Relaxed crystal structures

Pt9In2Bi (P4/mmm), relaxed in r2SCAN:
{"group": "P4/mmm", "cell": {"a": 4.048, "c": 12.173}, "sites": [["Pt", "1a", 0, 0, 0], ["Pt", "2e", 0, 0.5, 0.5], ["Pt", "2g", 0, 0, 0.3361], ["Pt", "4i", 0, 0.5, 0.1746], ["In", "2h", 0.5, 0.5, 0.3395], ["Bi", "1c", 0.5, 0.5, 0]]}

Pt3In4 (R-3m), relaxed in r2SCAN:
{"group": "R-3m", "cell": {"a": 4.209, "c": 28.857}, "sites": [["Pt", "3a", 0, 0, 0], ["Pt", "6c", 0, 0, 0.096], ["In", "6c", 0, 0, 0.1969], ["In", "6c", 0, 0, 0.3803]]}

PtIn2 (Fm-3m), relaxed in revTPSS:
{"group": "Fm-3m", "cell": {"a": 6.362}, "sites": [["Pt", "4a", 0, 0, 0], ["In", "8c", 0.25, 0.25, 0.25]]}
